Relaxed structures from a DFT study of B on C's site at the C core of the basal 90° Shockley partial in SiC (P63mc)

They can include metastable forms and reference structures, such as a clean host or a free molecule. Learned potentials proposed many of the starting structures, and made any amorphous part.

The defect in the dipole's cell (BC447Si448, charge -1), relaxed in r2SCAN:
896
Lattice="19.5527 -20.1928 -1.5565 17.7566 20.1928 1.5522 0 0 12.3107" pbc="T T T"
C 8.876 -5.535 -0.064
C 17.579 -17.966 -0.014
Si 19.371 -17.342 -0.01
C 19.455 -15.449 -0.011
Si 15.939 -14.796 -0.011
Si 21.244 -14.823 -0.012
C 15.971 -12.907 -0.011
C 21.284 -12.92 -0.013
Si 14.206 -12.277 -0.011
Si 19.512 -12.287 -0.012
Si 24.853 -12.309 -0.02
C 14.206 -10.406 -0.012
C 19.521 -10.396 -0.011
C 24.865 -10.396 -0.014
Si 12.43 -9.794 -0.014
Si 17.741 -9.764 -0.011
Si 23.084 -9.755 -0.012
Si 28.433 -9.759 -0.016
C 12.413 -7.927 -0.019
C 17.72 -7.873 -0.01
C 23.076 -7.844 -0.009
C 28.442 -7.829 -0.009
Si 8.878 -7.364 -0.036
Si 14.166 -7.279 -0.012
Si 19.488 -7.24 -0.009
Si 24.857 -7.198 -0.008
Si 30.235 -7.205 -0.017
C 14.126 -5.404 -0.008
C 19.437 -5.351 -0.007
C 24.829 -5.285 -0.003
C 30.261 -5.288 -0.021
Si 10.649 -4.92 -0.016
Si 5.411 -4.812 -0.022
Si 15.867 -4.746 -0.006
Si 21.2 -4.706 -0.009
Si 32.082 -4.689 -0.012
Si 26.618 -4.618 0.031
B 10.674 -3.064 0.006
C 5.483 -2.925 -0.021
C 15.773 -2.856 0.001
C 21.087 -2.811 -0.011
C 32.163 -2.784 -0.017
Si 13.974 -2.261 0.004
Si 3.788 -2.238 0.009
Si 19.264 -2.198 -0.005
Si 24.641 -2.116 0.012
Si 30.375 -2.108 -0.029
C 13.78 -0.366 0.028
C 19.056 -0.312 -0.002
C 36.01 -0.304 -0.006
C 26.564 -2.684 0.092
C 4.051 -0.345 0.07
Si 5.934 0.241 0.122
Si 11.982 0.228 0.069
Si 27.169 0.536 0.372
Si 9.412 0.204 1.196
Si 8.033 -4.876 1.449
C 8.044 -3.032 1.369
Si 25.078 0.533 1.404
C 8.966 2.103 1.414
C 20.231 -17.98 1.532
C 22.12 -15.465 1.528
C 16.807 -15.434 1.527
Si 23.921 -14.85 1.521
Si 18.585 -14.808 1.527
C 13.327 -12.887 1.528
C 18.624 -12.913 1.526
C 23.953 -12.937 1.521
Si 16.856 -12.281 1.527
Si 22.179 -12.295 1.525
C 11.55 -10.417 1.527
C 16.86 -10.399 1.527
C 22.191 -10.394 1.527
C 27.54 -10.406 1.522
Si 9.772 -9.812 1.524
Si 15.083 -9.776 1.527
Si 20.408 -9.761 1.528
Si 25.76 -9.753 1.525
C 9.765 -7.953 1.512
C 15.063 -7.895 1.526
C 20.391 -7.862 1.529
C 25.762 -7.83 1.529
Si 11.534 -7.338 1.533
Si 16.821 -7.255 1.529
Si 22.166 -7.225 1.53
Si 27.549 -7.187 1.534
C 6.254 -5.46 1.515
C 11.519 -5.501 1.546
C 16.772 -5.371 1.532
C 22.119 -5.331 1.531
C 27.557 -5.267 1.547
Si 13.232 -4.783 1.533
Si 18.524 -4.725 1.532
Si 23.891 -4.676 1.534
Si 29.384 -4.656 1.533
C 2.885 -2.871 1.541
C 18.414 -2.833 1.534
C 23.776 -2.782 1.536
C 29.455 -2.759 1.533
Si 6.365 -2.36 1.529
Si 11.406 -2.289 1.547
Si 16.607 -2.218 1.542
Si 21.938 -2.175 1.533
Si 33.117 -2.173 1.527
C 21.692 -0.293 1.531
C 33.36 -0.281 1.5
Si 19.891 0.328 1.54
Si 35.162 0.336 1.524
Si 29.926 0.393 1.524
C 19.724 2.22 1.542
Si 5.184 2.797 1.543
Si 10.753 2.759 1.517
Si 16.151 2.821 1.546
Si 21.467 2.864 1.54
Si 31.858 2.893 1.544
C 5.249 4.7 1.535
C 10.688 4.666 1.531
C 16.068 4.714 1.542
C 21.396 4.749 1.545
C 31.921 4.777 1.543
Si 7.057 5.31 1.508
Si 12.469 5.318 1.539
Si 17.837 5.355 1.543
Si 28.426 5.455 1.548
C 7.077 7.234 1.526
C 12.444 7.231 1.54
C 17.798 7.251 1.543
C 23.118 7.28 1.547
C 28.426 7.317 1.543
Si 10.655 7.856 1.537
Si 16.013 7.871 1.543
Si 21.342 7.887 1.544
Si 26.651 7.913 1.548
C 10.658 9.776 1.541
C 16.007 9.766 1.544
C 21.329 9.764 1.542
C 26.643 9.77 1.538
Si 14.23 10.403 1.543
Si 19.559 10.396 1.543
Si 24.865 10.378 1.54
C 24.859 12.237 1.535
C 14.252 12.31 1.546
C 19.571 12.287 1.544
Si 16.041 12.93 1.546
Si 21.349 12.899 1.542
C 16.095 14.824 1.549
C 21.388 14.78 1.542
Si 17.893 15.45 1.549
C 13.193 -2.893 1.566
Si 27.661 -2.093 1.608
C 11.163 -0.384 1.61
C 1.343 -0.316 1.55
C 16.391 -0.33 1.559
Si 3.153 0.302 1.567
Si 14.564 0.283 1.583
C 3.353 2.195 1.55
C 14.381 2.181 1.551
C 30.083 2.286 1.558
C 24.91 2.384 1.552
Si 26.662 2.989 1.602
C 26.665 4.843 1.574
Si 23.146 5.402 1.551
C 18.003 17.346 1.555
Si 16.256 17.994 1.552
C 28.156 -0.24 1.738
C 6.742 -0.522 1.756
C 8.277 -0.526 2.465
Si 8.812 -2.366 2.893
Si 8.886 -7.338 3.042
C 8.881 -5.48 3.017
Si 10.625 -4.827 3.042
Si 24.682 -2.12 3.044
C 24.41 -0.238 3.001
C 30.82 -0.25 3.015
Si 22.553 0.359 3.049
Si 7.945 2.72 2.969
C 7.954 4.646 3.026
C 17.574 -17.965 3.065
Si 19.367 -17.341 3.069
C 19.452 -15.448 3.066
Si 15.95 -14.783 3.067
Si 21.241 -14.822 3.065
C 15.978 -12.9 3.067
C 21.282 -12.92 3.064
Si 14.209 -12.279 3.068
Si 19.511 -12.287 3.066
Si 24.855 -12.31 3.057
C 14.209 -10.41 3.067
C 19.52 -10.396 3.067
C 24.867 -10.397 3.063
Si 12.434 -9.801 3.068
Si 17.741 -9.766 3.067
Si 23.084 -9.756 3.066
Si 28.433 -9.758 3.064
C 12.423 -7.942 3.067
C 17.72 -7.875 3.068
C 23.077 -7.844 3.068
C 28.442 -7.829 3.074
Si 14.172 -7.284 3.065
Si 19.487 -7.241 3.068
Si 24.858 -7.199 3.068
Si 30.235 -7.205 3.075
C 14.136 -5.409 3.067
C 19.435 -5.352 3.071
C 24.832 -5.289 3.069
C 30.262 -5.288 3.084
Si 5.411 -4.818 3.063
Si 15.873 -4.746 3.073
Si 21.198 -4.708 3.07
Si 32.088 -4.697 3.074
Si 26.621 -4.62 3.076
C 5.484 -2.94 3.077
C 10.579 -2.932 3.082
C 15.784 -2.852 3.086
C 21.081 -2.816 3.071
C 32.182 -2.802 3.078
C 26.572 -2.688 3.079
Si 3.781 -2.248 3.082
Si 13.99 -2.247 3.093
Si 19.263 -2.2 3.074
Si 30.413 -2.112 3.07
C 13.705 -0.36 3.145
C 3.97 -0.348 3.109
C 19.046 -0.315 3.073
C 36 -0.302 3.075
Si 5.768 0.24 3.144
Si 0.504 0.321 3.093
Si 17.244 0.311 3.085
Si 32.563 0.36 3.052
C 6.068 2.134 3.067
C 11.666 2.137 3.094
C 17.07 2.206 3.082
C 22.354 2.246 3.081
C 32.71 2.254 3.076
C 27.526 2.375 3.149
Si 2.488 2.831 3.092
Si 13.454 2.787 3.091
Si 18.823 2.843 3.079
Si 24.07 2.928 3.101
Si 34.486 2.87 3.076
Si 29.277 2.997 3.093
C 13.379 4.688 3.081
C 18.741 4.731 3.081
C 24.03 4.799 3.101
C 29.3 4.848 3.083
Si 9.759 5.282 3.065
Si 15.157 5.338 3.082
Si 20.5 5.373 3.083
Si 25.782 5.443 3.107
Si 31.07 5.434 3.082
C 9.758 7.213 3.075
C 15.123 7.242 3.082
C 20.463 7.262 3.083
C 25.769 7.307 3.091
Si 7.978 7.865 3.069
Si 13.333 7.862 3.081
Si 18.684 7.879 3.082
Si 23.994 7.902 3.087
Si 29.31 7.916 3.082
C 13.332 9.77 3.083
C 18.672 9.765 3.082
C 23.982 9.765 3.081
Si 11.554 10.421 3.081
Si 16.899 10.4 3.082
Si 22.212 10.39 3.081
C 11.569 12.345 3.085
C 16.919 12.298 3.084
C 22.215 12.268 3.08
Si 18.701 12.918 3.084
Si 23.991 12.868 3.072
Si 13.367 12.952 3.084
C 18.753 14.808 3.086
C 13.411 14.852 3.085
Si 20.54 15.428 3.084
Si 15.222 15.467 3.087
C 15.327 17.366 3.088
Si 18.911 17.979 3.094
Si 11.824 0.235 3.193
Si 27.875 0.563 3.444
Si 8.343 0.209 4.287
C 8.056 -3.005 4.494
Si 29.97 0.539 4.473
C 8.797 2.085 4.501
C 20.23 -17.978 4.606
Si 22.038 -17.359 4.609
C 22.119 -15.463 4.603
C 16.805 -15.436 4.606
Si 18.584 -14.81 4.607
Si 23.92 -14.848 4.595
C 13.323 -12.893 4.607
C 18.623 -12.914 4.606
C 23.953 -12.936 4.596
Si 16.857 -12.281 4.607
Si 22.178 -12.294 4.602
C 11.549 -10.417 4.605
C 16.861 -10.399 4.607
C 22.191 -10.393 4.604
C 27.539 -10.406 4.599
Si 9.774 -9.809 4.598
Si 15.084 -9.775 4.605
Si 20.409 -9.76 4.605
Si 25.76 -9.752 4.603
C 9.767 -7.947 4.584
C 15.065 -7.894 4.605
C 20.394 -7.86 4.607
C 25.761 -7.828 4.608
Si 11.531 -7.322 4.589
Si 16.823 -7.256 4.607
Si 22.169 -7.222 4.607
Si 27.544 -7.178 4.613
C 6.258 -5.462 4.596
C 11.51 -5.46 4.583
C 16.775 -5.372 4.611
C 22.126 -5.325 4.608
C 27.534 -5.243 4.625
Si 8.025 -4.866 4.552
Si 13.248 -4.797 4.604
Si 18.526 -4.726 4.611
Si 23.903 -4.669 4.607
Si 29.339 -4.604 4.609
C 2.885 -2.865 4.622
C 13.187 -2.916 4.618
C 18.418 -2.833 4.616
C 23.811 -2.766 4.599
C 29.337 -2.63 4.605
Si 11.415 -2.362 4.631
Si 6.377 -2.3 4.606
Si 16.617 -2.217 4.62
Si 21.95 -2.173 4.603
Si 33.128 -2.174 4.609
C 1.358 -0.316 4.64
C 16.41 -0.329 4.626
C 21.694 -0.293 4.58
C 33.36 -0.283 4.607
Si 14.597 0.289 4.642
Si 19.891 0.328 4.602
Si 35.159 0.337 4.617
Si 25.118 0.386 4.6
C 3.367 2.19 4.634
C 14.4 2.186 4.625
C 19.72 2.22 4.617
C 24.957 2.283 4.633
C 30.141 2.388 4.621
Si 10.685 2.69 4.601
Si 5.204 2.782 4.626
Si 16.161 2.826 4.622
Si 21.461 2.864 4.617
Si 31.892 2.935 4.618
C 10.654 4.628 4.612
C 5.256 4.69 4.615
C 16.073 4.717 4.62
C 21.393 4.75 4.621
C 26.662 4.83 4.65
C 31.941 4.806 4.619
Si 7.064 5.296 4.587
Si 12.452 5.299 4.616
Si 17.84 5.357 4.62
Si 23.14 5.415 4.628
Si 28.426 5.445 4.631
C 7.08 7.226 4.604
C 12.436 7.22 4.618
C 17.8 7.253 4.621
C 23.114 7.288 4.625
C 28.426 7.311 4.624
Si 10.652 7.857 4.614
Si 16.015 7.872 4.62
Si 21.34 7.89 4.622
Si 26.651 7.912 4.627
C 10.658 9.776 4.618
C 16.007 9.767 4.621
C 21.327 9.766 4.62
C 26.643 9.769 4.617
Si 14.23 10.406 4.621
Si 19.558 10.397 4.621
Si 24.87 10.385 4.617
C 14.251 12.313 4.623
C 19.57 12.286 4.622
C 24.868 12.253 4.611
Si 16.041 12.931 4.623
Si 21.347 12.898 4.62
C 16.095 14.825 4.625
C 21.387 14.778 4.621
Si 17.892 15.451 4.626
C 18.001 17.35 4.632
Si 16.253 17.995 4.629
Si 27.379 -2.065 4.674
C 6.593 -0.402 4.686
Si 3.18 0.298 4.666
Si 26.668 2.971 4.676
C 11.029 -0.527 4.839
C 26.893 -0.234 4.799
C 9.485 -0.552 5.511
Si 8.976 -2.387 5.967
C 17.579 -17.966 6.141
Si 19.371 -17.342 6.146
C 19.455 -15.449 6.145
Si 15.939 -14.796 6.144
Si 21.244 -14.823 6.143
C 15.971 -12.907 6.144
C 21.284 -12.92 6.142
Si 14.206 -12.276 6.144
Si 19.512 -12.288 6.143
Si 24.853 -12.308 6.135
C 14.205 -10.405 6.143
C 19.521 -10.396 6.144
C 24.865 -10.396 6.141
Si 12.429 -9.791 6.142
Si 17.742 -9.765 6.145
Si 23.083 -9.755 6.143
Si 28.433 -9.759 6.139
C 12.413 -7.92 6.137
C 17.723 -7.874 6.146
C 23.076 -7.844 6.146
C 28.442 -7.829 6.146
Si 8.886 -7.351 6.12
Si 14.171 -7.282 6.144
Si 19.49 -7.24 6.146
Si 24.857 -7.197 6.147
Si 30.235 -7.205 6.138
C 8.891 -5.503 6.092
C 14.133 -5.407 6.147
C 19.439 -5.351 6.148
C 30.26 -5.288 6.135
Si 10.648 -4.885 6.136
Si 5.412 -4.811 6.133
Si 15.875 -4.748 6.15
Si 21.202 -4.706 6.147
Si 32.081 -4.689 6.144
C 10.655 -3.054 6.146
C 5.487 -2.925 6.135
C 21.09 -2.811 6.145
C 32.163 -2.784 6.139
Si 30.375 -2.108 6.127
C 24.233 -0.262 6.104
C 36.01 -0.304 6.149
C 30.642 -0.217 6.079
Si 22.488 0.35 6.13
Si 32.497 0.37 6.124
C 11.691 2.128 6.143
Si 7.955 2.723 6.089
C 7.957 4.649 6.124
Si 9.759 5.287 6.144
Si 7.978 7.866 6.146
C 24.829 -5.285 6.152
Si 26.618 -4.618 6.187
C 15.779 -2.856 6.157
C 26.564 -2.684 6.247
Si 13.99 -2.253 6.159
Si 3.789 -2.238 6.165
Si 19.27 -2.197 6.151
Si 24.641 -2.116 6.168
C 13.788 -0.362 6.184
C 4.053 -0.345 6.225
C 19.058 -0.312 6.153
Si 11.992 0.232 6.228
Si 0.499 0.323 6.166
Si 17.242 0.312 6.167
C 6.099 2.142 6.182
C 17.069 2.206 6.163
C 22.345 2.245 6.152
C 32.699 2.255 6.155
C 27.514 2.351 6.227
Si 13.466 2.797 6.154
Si 18.824 2.841 6.159
Si 24.064 2.933 6.155
Si 29.268 2.945 6.176
Si 34.482 2.867 6.158
C 13.382 4.693 6.156
C 18.741 4.73 6.16
C 24.027 4.801 6.159
C 29.293 4.816 6.169
Si 15.16 5.34 6.157
Si 20.5 5.373 6.161
Si 25.782 5.441 6.181
Si 31.063 5.423 6.16
C 9.758 7.216 6.152
C 15.124 7.243 6.158
C 20.463 7.261 6.161
C 25.769 7.306 6.168
Si 13.334 7.861 6.156
Si 18.683 7.879 6.16
Si 23.994 7.903 6.163
Si 29.31 7.917 6.161
C 13.334 9.768 6.158
C 18.672 9.766 6.16
C 23.984 9.768 6.157
Si 11.556 10.416 6.158
Si 16.899 10.4 6.16
Si 22.212 10.391 6.158
C 11.574 12.334 6.163
C 16.918 12.299 6.162
C 22.217 12.269 6.158
Si 13.369 12.949 6.164
Si 18.701 12.919 6.161
Si 23.994 12.867 6.152
C 13.417 14.848 6.167
C 18.752 14.809 6.164
Si 20.54 15.431 6.163
Si 15.225 15.466 6.166
C 15.333 17.364 6.169
Si 18.911 17.98 6.175
Si 5.935 0.242 6.277
Si 27.169 0.536 6.527
Si 9.407 0.204 7.355
C 8.069 -3.025 7.515
Si 8.034 -4.874 7.614
Si 25.078 0.533 7.56
C 8.968 2.101 7.566
C 20.231 -17.98 7.688
C 22.12 -15.465 7.684
C 16.807 -15.434 7.682
Si 23.921 -14.85 7.676
Si 18.585 -14.808 7.682
C 13.326 -12.886 7.683
C 18.624 -12.913 7.682
C 23.954 -12.937 7.676
Si 16.857 -12.281 7.682
Si 22.179 -12.295 7.68
C 11.549 -10.417 7.68
C 16.861 -10.399 7.682
C 22.191 -10.394 7.682
C 27.54 -10.405 7.678
Si 9.773 -9.807 7.679
Si 15.084 -9.777 7.682
Si 20.408 -9.761 7.683
Si 25.76 -9.753 7.68
C 9.766 -7.945 7.667
C 15.065 -7.896 7.681
C 20.392 -7.862 7.685
C 25.762 -7.83 7.685
Si 11.532 -7.324 7.682
Si 16.824 -7.256 7.684
Si 22.167 -7.225 7.685
Si 27.549 -7.187 7.69
C 6.257 -5.455 7.671
C 11.511 -5.466 7.683
C 16.775 -5.372 7.687
C 22.12 -5.331 7.687
C 27.557 -5.267 7.702
Si 13.242 -4.785 7.686
Si 18.527 -4.726 7.687
Si 23.892 -4.676 7.689
Si 29.384 -4.656 7.688
C 2.883 -2.87 7.694
C 13.172 -2.894 7.694
C 18.419 -2.832 7.688
C 23.777 -2.782 7.692
C 29.455 -2.759 7.689
Si 6.372 -2.358 7.681
Si 11.396 -2.31 7.676
Si 16.615 -2.216 7.695
Si 21.939 -2.175 7.689
Si 33.117 -2.174 7.682
C 11.157 -0.414 7.746
C 1.342 -0.316 7.705
C 16.395 -0.329 7.713
C 21.693 -0.293 7.686
C 33.36 -0.281 7.656
Si 3.152 0.303 7.721
Si 14.57 0.287 7.74
Si 19.893 0.328 7.696
Si 35.162 0.336 7.679
Si 29.926 0.393 7.68
C 3.352 2.196 7.705
C 14.384 2.183 7.705
C 19.725 2.221 7.698
C 30.083 2.286 7.714
C 24.91 2.384 7.707
Si 5.183 2.798 7.697
Si 10.754 2.761 7.67
Si 16.153 2.823 7.701
Si 21.468 2.865 7.696
Si 31.858 2.893 7.699
C 5.248 4.7 7.689
C 10.687 4.667 7.685
C 16.068 4.715 7.698
C 21.396 4.749 7.701
C 26.665 4.843 7.729
C 31.921 4.777 7.698
Si 7.056 5.311 7.662
Si 12.469 5.318 7.695
Si 17.838 5.356 7.698
Si 23.146 5.403 7.707
Si 28.425 5.455 7.704
C 7.077 7.234 7.681
C 12.444 7.231 7.696
C 17.798 7.252 7.698
C 23.118 7.281 7.703
C 28.425 7.317 7.698
Si 10.655 7.857 7.693
Si 16.013 7.871 7.698
Si 21.342 7.888 7.7
Si 26.651 7.915 7.703
C 10.658 9.776 7.697
C 16.007 9.766 7.699
C 21.329 9.765 7.698
C 26.644 9.774 7.694
Si 14.23 10.403 7.699
Si 19.559 10.397 7.699
Si 24.869 10.384 7.695
C 14.251 12.31 7.702
C 19.572 12.287 7.699
C 24.867 12.25 7.69
Si 16.041 12.93 7.702
Si 21.349 12.9 7.697
C 16.095 14.824 7.704
C 21.389 14.781 7.698
Si 17.892 15.45 7.704
C 18.001 17.346 7.71
Si 16.255 17.994 7.707
Si 27.661 -2.093 7.763
Si 26.662 2.989 7.758
C 6.743 -0.52 7.911
C 28.156 -0.241 7.893
C 8.275 -0.523 8.624
Si 8.811 -2.361 9.063
Si 7.942 2.725 9.124
C 17.575 -17.965 9.221
Si 19.367 -17.341 9.224
C 19.452 -15.448 9.222
Si 15.95 -14.783 9.222
Si 21.242 -14.822 9.221
C 15.978 -12.9 9.222
C 21.282 -12.92 9.219
Si 14.209 -12.279 9.224
Si 19.511 -12.287 9.221
Si 24.855 -12.31 9.213
C 14.209 -10.41 9.222
C 19.52 -10.396 9.222
C 24.867 -10.397 9.219
Si 12.433 -9.801 9.217
Si 17.741 -9.766 9.223
Si 23.084 -9.756 9.221
Si 28.433 -9.759 9.22
C 12.423 -7.941 9.209
C 17.72 -7.875 9.224
C 23.077 -7.845 9.223
C 28.442 -7.829 9.229
Si 8.886 -7.337 9.203
Si 14.172 -7.283 9.218
Si 19.487 -7.241 9.224
Si 24.858 -7.199 9.224
Si 30.235 -7.205 9.231
C 8.88 -5.48 9.176
C 14.135 -5.408 9.219
C 19.435 -5.352 9.227
C 24.832 -5.289 9.225
C 30.262 -5.288 9.239
Si 5.411 -4.816 9.221
Si 10.623 -4.828 9.211
Si 15.872 -4.745 9.225
Si 21.198 -4.708 9.226
Si 32.088 -4.697 9.23
Si 26.621 -4.62 9.231
C 5.484 -2.939 9.222
C 10.577 -2.935 9.186
C 15.782 -2.852 9.226
C 21.081 -2.816 9.226
C 32.182 -2.802 9.234
C 26.572 -2.688 9.234
Si 3.781 -2.247 9.232
Si 13.988 -2.245 9.236
Si 19.263 -2.199 9.23
Si 24.682 -2.12 9.2
Si 30.413 -2.112 9.225
C 19.046 -0.315 9.229
C 36 -0.302 9.23
C 24.41 -0.238 9.157
C 30.82 -0.25 9.17
Si 0.504 0.321 9.248
Si 17.244 0.311 9.242
Si 22.553 0.359 9.205
Si 32.563 0.36 9.207
C 6.067 2.135 9.22
C 11.663 2.132 9.236
C 17.07 2.206 9.238
C 22.354 2.246 9.237
C 32.711 2.254 9.232
Si 2.489 2.831 9.247
Si 13.451 2.785 9.244
Si 18.823 2.843 9.235
Si 34.486 2.87 9.231
Si 29.277 2.997 9.248
C 7.953 4.65 9.178
C 13.378 4.686 9.236
C 18.741 4.731 9.236
C 29.3 4.848 9.238
Si 9.759 5.283 9.22
Si 15.157 5.337 9.238
Si 20.5 5.373 9.238
Si 31.07 5.435 9.237
C 9.758 7.213 9.23
C 15.123 7.242 9.237
C 20.463 7.262 9.238
C 25.769 7.308 9.246
Si 7.978 7.865 9.224
Si 13.333 7.862 9.237
Si 18.683 7.879 9.237
Si 23.994 7.903 9.241
Si 29.309 7.916 9.237
C 13.332 9.77 9.238
C 18.672 9.766 9.237
C 23.983 9.768 9.235
Si 11.553 10.421 9.236
Si 16.899 10.4 9.238
Si 22.212 10.391 9.236
C 11.569 12.345 9.24
C 16.919 12.298 9.239
C 22.217 12.27 9.235
Si 18.701 12.919 9.239
Si 23.993 12.87 9.229
Si 13.367 12.952 9.239
C 18.752 14.808 9.241
C 13.411 14.852 9.24
Si 20.54 15.428 9.239
Si 15.222 15.467 9.242
C 15.327 17.366 9.244
Si 18.909 17.98 9.248
C 13.701 -0.359 9.292
C 3.969 -0.348 9.263
Si 5.765 0.242 9.299
Si 11.813 0.226 9.346
C 27.527 2.374 9.304
Si 24.07 2.928 9.257
C 24.03 4.799 9.256
Si 25.782 5.443 9.262
Si 27.875 0.563 9.599
Si 8.337 0.222 10.445
C 8.035 -3.002 10.638
Si 29.97 0.539 10.628
C 9.766 -7.956 10.738
Si 11.532 -7.333 10.739
C 11.515 -5.491 10.723
Si 8.026 -4.863 10.717
C 13.204 -2.913 10.748
C 21.693 -0.293 10.736
C 8.792 2.097 10.653
Si 7.064 5.297 10.742
C 20.23 -17.978 10.762
Si 22.039 -17.359 10.765
C 22.119 -15.463 10.758
C 16.805 -15.436 10.761
Si 18.584 -14.81 10.762
Si 23.92 -14.849 10.751
C 13.323 -12.893 10.762
C 18.623 -12.913 10.761
C 23.953 -12.936 10.752
Si 16.857 -12.281 10.762
Si 22.179 -12.295 10.757
C 11.551 -10.417 10.758
C 16.86 -10.399 10.762
C 22.191 -10.394 10.76
C 27.539 -10.407 10.755
Si 9.773 -9.813 10.753
Si 15.083 -9.774 10.761
Si 20.408 -9.76 10.761
Si 25.76 -9.753 10.758
C 15.062 -7.892 10.76
C 20.393 -7.86 10.763
C 25.761 -7.829 10.763
Si 16.821 -7.254 10.762
Si 22.169 -7.222 10.763
Si 27.544 -7.178 10.768
C 6.256 -5.463 10.751
C 16.771 -5.371 10.765
C 22.126 -5.325 10.764
C 27.534 -5.243 10.781
Si 13.237 -4.792 10.757
Si 18.523 -4.726 10.766
Si 23.903 -4.669 10.762
Si 29.339 -4.604 10.765
C 2.886 -2.865 10.775
C 18.413 -2.833 10.769
C 23.81 -2.766 10.755
C 29.337 -2.63 10.761
Si 11.416 -2.352 10.768
Si 6.371 -2.297 10.758
Si 16.608 -2.218 10.773
Si 21.949 -2.173 10.759
Si 33.128 -2.175 10.764
Si 27.379 -2.065 10.829
C 6.587 -0.397 10.839
C 1.358 -0.317 10.795
C 16.405 -0.33 10.78
C 33.36 -0.283 10.762
Si 3.18 0.298 10.821
Si 14.589 0.284 10.797
Si 19.89 0.327 10.758
Si 35.159 0.337 10.772
Si 25.118 0.386 10.756
C 3.367 2.19 10.789
C 14.396 2.183 10.779
C 19.719 2.22 10.772
C 24.958 2.283 10.788
C 30.141 2.388 10.777
Si 10.683 2.686 10.752
Si 5.204 2.782 10.782
Si 16.158 2.824 10.777
Si 21.461 2.864 10.773
Si 31.892 2.935 10.773
Si 26.668 2.971 10.831
C 10.654 4.626 10.765
C 5.256 4.69 10.77
C 16.072 4.716 10.775
C 21.393 4.75 10.776
C 26.662 4.83 10.804
C 31.941 4.806 10.774
Si 12.452 5.298 10.772
Si 17.839 5.356 10.775
Si 23.14 5.415 10.782
Si 28.426 5.445 10.787
C 7.08 7.226 10.759
C 12.436 7.22 10.773
C 17.8 7.252 10.776
C 23.114 7.288 10.779
C 28.426 7.311 10.778
Si 10.653 7.857 10.77
Si 16.014 7.871 10.775
Si 21.34 7.89 10.777
Si 26.651 7.912 10.781
C 10.658 9.776 10.774
C 16.007 9.767 10.776
C 21.327 9.766 10.775
C 26.643 9.769 10.77
Si 14.23 10.406 10.776
Si 19.558 10.397 10.776
Si 24.87 10.385 10.773
C 14.251 12.313 10.778
C 19.571 12.286 10.777
C 24.868 12.253 10.767
Si 16.041 12.931 10.778
Si 21.348 12.899 10.775
C 16.095 14.825 10.78
C 21.387 14.779 10.776
Si 17.892 15.451 10.781
C 18.001 17.35 10.787
Si 16.252 17.995 10.784
C 11.02 -0.499 10.971
C 26.893 -0.234 10.955
C 9.476 -0.522 11.663
Si 8.972 -2.381 12.119
C 30.642 -0.217 12.235
Si 7.955 2.726 12.245
C 24.233 -0.262 12.259
Si 0.499 0.322 12.322
Si 17.237 0.309 12.322
Si 22.488 0.35 12.285
Si 32.497 0.37 12.28
C 6.099 2.143 12.338
C 11.688 2.131 12.297
C 17.067 2.204 12.318
C 22.345 2.245 12.307
C 32.699 2.255 12.31
Si 13.461 2.795 12.309
Si 18.823 2.84 12.314
Si 24.064 2.933 12.31
Si 29.268 2.945 12.331
Si 34.482 2.867 12.313
C 7.957 4.651 12.28
C 13.382 4.692 12.311
C 18.741 4.729 12.315
C 24.027 4.8 12.314
C 29.293 4.816 12.324
Si 9.76 5.285 12.3
Si 15.159 5.339 12.312
Si 20.5 5.372 12.316
Si 25.782 5.44 12.336
Si 31.063 5.423 12.315
C 9.759 7.215 12.307
C 15.124 7.242 12.313
C 20.463 7.261 12.316
C 25.769 7.306 12.322
Si 7.978 7.865 12.301
Si 13.334 7.861 12.311
Si 18.683 7.878 12.315
Si 23.994 7.901 12.317
Si 29.31 7.917 12.315
C 13.334 9.768 12.313
C 18.672 9.765 12.315
C 23.982 9.765 12.311
Si 11.556 10.416 12.314
Si 16.899 10.4 12.315
Si 22.212 10.39 12.313
C 11.575 12.334 12.318
C 16.918 12.299 12.317
C 22.216 12.268 12.312
Si 13.37 12.949 12.319
Si 18.701 12.919 12.316
Si 23.993 12.866 12.309
C 13.417 14.848 12.322
C 18.752 14.809 12.319
Si 20.54 15.43 12.318
Si 15.225 15.466 12.321
C 15.334 17.364 12.324
Si 18.912 17.98 12.329
C 27.515 2.351 12.383
